Relaxed surfaces of HoBr2F (P63/mmc)

Miller indices refer to the conventional cell with roughly a = 4.0 Å, c = 15.1 Å. A slab's termination, or an adsorbate's site, needn't be the most stable one. Unless it was free, the lattice is the bulk crystal's, which may come from another functional.

A (0001) slab (4 Br, 2 F and 2 Ho atoms), relaxed in r2SCAN+rVV10:
8
Lattice="3.9076 0 0 -1.9538 3.3841 0 0 0 25.9902" pbc="T T F"
Br 0 2.256 7.56
Ho 0 0 9.485
F 1.954 1.128 9.486
Br 0 2.256 11.408
Br 1.954 1.128 14.582
Ho 0 0 16.506
F 0 2.256 16.505
Br 1.954 1.128 18.43

A (0001) slab (8 Br, 4 F and 4 Ho atoms), relaxed in r2SCAN+rVV10 with the first 8 atoms held:
16
Lattice="3.9076 0 0 -1.9538 3.3841 0 0 0 39.6607" pbc="T T F"
Br 1.954 1.128 14.505
Ho 0 0 16.413
F 0 2.256 16.413
Br 1.954 1.128 18.32
Br 0 2.256 21.34
Ho 0 0 23.248
F 1.954 1.128 23.248
Br 0 2.256 25.155
Br 0 2.256 7.51
Ho 0 0 9.435
F 1.954 1.128 9.436
Br 0 2.256 11.358
Br 1.954 1.128 28.303
Ho 0 0 30.226
F 0 2.256 30.224
Br 1.954 1.128 32.151
